Relaxed structures: Ba5Au2O8

In Ba5Au2O8, a fraction x of the Ba atoms was replaced by Sr. Every composition used one cell of 15 atoms with 5 of these sites, and the atoms and the lattice relaxed.

Ba5Au2O8 (I4/mmm), relaxed in HSE06 (VASP):
{"group": "I4/mmm", "cell": {"a": 8.651, "c": 6.988}, "sites": [["Au", "4d", 0, 0.5, 0.25], ["Ba", "2a", 0, 0, 0], ["Ba", "8h", 0.2225, 0.2225, 0.5], ["O", "16n", 0, 0.2657, 0.2366]]}

Ba5Au2O8 (I4/mmm), relaxed in PBEsol (Quantum ESPRESSO):
{"group": "I4/mmm", "cell": {"a": 8.612, "c": 6.966}, "sites": [["Au", "4d", 0, 0.5, 0.25], ["Ba", "2a", 0, 0, 0], ["Ba", "8h", 0.2228, 0.2228, 0.5], ["O", "16n", 0, 0.2637, 0.2348]]}

Ba4SrAu2O8 (I4/mmm), unstable to distortion according to a learned potential, relaxed in HSE06 (VASP):
{"group": "I4/mmm", "cell": {"a": 8.556, "c": 6.964}, "sites": [["Au", "4d", 0, 0.5, 0.25], ["Ba", "8h", 0.2227, 0.2227, 0.5], ["O", "16n", 0, 0.2628, 0.2328], ["Sr", "2a", 0, 0, 0]]}

Ba4SrAu2O8 (I4/mmm), unstable to distortion according to a learned potential, relaxed in PBEsol (Quantum ESPRESSO):
{"group": "I4/mmm", "cell": {"a": 8.505, "c": 6.947}, "sites": [["Au", "4d", 0, 0.5, 0.25], ["Ba", "8h", 0.2229, 0.2229, 0.5], ["O", "16n", 0, 0.2604, 0.2305], ["Sr", "2a", 0, 0, 0]]}

Ba2Sr3Au2O8 (Fmm2), relaxed in PBEsol (Quantum ESPRESSO) (doubtful: two programs disagree under PBEsol):
{"group": "Fmm2", "cell": {"a": 6.644, "b": 12.003, "c": 11.89}, "sites": [["Au", "8b", 0.25, 0.25, 0.2504], ["Ba", "4a", 0, 0, 0.2785], ["Ba", "4a", 0, 0, 0.9977], ["O", "16e", 0.234, 0.1336, 0.873], ["O", "16e", 0.249, 0.1318, 0.1286], ["Sr", "4a", 0, 0, 0.7166], ["Sr", "8c", 0, 0.2246, 0.4999]]}

Ba2Sr3Au2O8 (Fmm2), relaxed in r2SCAN (VASP) (doubtful: two programs disagree under PBEsol):
{"group": "Fmm2", "cell": {"a": 6.696, "b": 12.084, "c": 11.97}, "sites": [["Au", "8b", 0.25, 0.25, 0.2503], ["Ba", "4a", 0, 0, 0.2791], ["Ba", "4a", 0, 0, 0.998], ["O", "16e", 0.2341, 0.1336, 0.8724], ["O", "16e", 0.2481, 0.132, 0.1289], ["Sr", "4a", 0, 0, 0.7174], ["Sr", "8c", 0, 0.2249, 0.4999]]}

BaSr4Au2O8 (I4/mmm), relaxed in PBEsol (Quantum ESPRESSO) (doubtful: two programs disagree under PBEsol):
{"group": "I4/mmm", "cell": {"a": 8.388, "c": 6.536}, "sites": [["Au", "4d", 0, 0.5, 0.25], ["Ba", "2a", 0, 0, 0], ["O", "16n", 0, 0.2593, 0.2435], ["Sr", "8h", 0.2214, 0.2214, 0.5]]}

BaSr4Au2O8 (I4/mmm), relaxed in r2SCAN (VASP) (doubtful: two programs disagree under PBEsol):
{"group": "I4/mmm", "cell": {"a": 8.446, "c": 6.593}, "sites": [["Au", "4d", 0, 0.5, 0.25], ["Ba", "2a", 0, 0, 0], ["O", "16n", 0, 0.2599, 0.2428], ["Sr", "8h", 0.2217, 0.2217, 0.5]]}

Sr5Au2O8 (I4/mmm), relaxed in HSE06 (VASP) (doubtful: two programs disagree under PBEsol):
{"group": "I4/mmm", "cell": {"a": 8.324, "c": 6.543}, "sites": [["Au", "4d", 0, 0.5, 0.25], ["O", "16n", 0, 0.258, 0.2393], ["Sr", "2a", 0, 0, 0], ["Sr", "8h", 0.2221, 0.2221, 0.5]]}

Sr5Au2O8 (I4/mmm), relaxed in PBEsol (Quantum ESPRESSO) (doubtful: two programs disagree under PBEsol):
{"group": "I4/mmm", "cell": {"a": 8.265, "c": 6.478}, "sites": [["Au", "4d", 0, 0.5, 0.25], ["O", "16n", 0, 0.2553, 0.2386], ["Sr", "2a", 0, 0, 0], ["Sr", "8h", 0.2224, 0.2224, 0.5]]}

Sr5Au2O8 (I4/mmm), relaxed in r2SCAN (VASP) (doubtful: two programs disagree under PBEsol):
{"group": "I4/mmm", "cell": {"a": 8.331, "c": 6.539}, "sites": [["Au", "4d", 0, 0.5, 0.25], ["O", "16n", 0, 0.2563, 0.2384], ["Sr", "2a", 0, 0, 0], ["Sr", "8h", 0.2226, 0.2226, 0.5]]}
